Relaxed crystal structures

BaAu2Po2 (Imm2), relaxed in r2SCAN+rVV10:
{"group": "Imm2", "cell": {"a": 4.784, "b": 9.235, "c": 8.384}, "sites": [["Ba", "2a", 0, 0, 0], ["Au", "4d", 0, 0.2358, 0.3333], ["Po", "4d", 0, 0.2409, 0.6636]]}

Ba2Au2Te (R-3m), relaxed in r2SCAN+rVV10:
{"group": "R-3m", "cell": {"a": 4.855, "c": 24.802}, "sites": [["Te", "3a", 0, 0, 0], ["Ba", "6c", 0, 0, 0.4169], ["Au", "6c", 0, 0, 0.1689]]}

Ba3Au2Bi2 (R3m), relaxed in r2SCAN+rVV10:
{"group": "R3m", "cell": {"a": 4.969, "c": 36.331}, "sites": [["Ba", "3a", 0, 0, 0], ["Ba", "3a", 0, 0, 0.1276], ["Ba", "3a", 0, 0, 0.5654], ["Au", "3a", 0, 0, 0.7241], ["Au", "3a", 0, 0, 0.2841], ["Bi", "3a", 0, 0, 0.395], ["Bi", "3a", 0, 0, 0.8495]]}
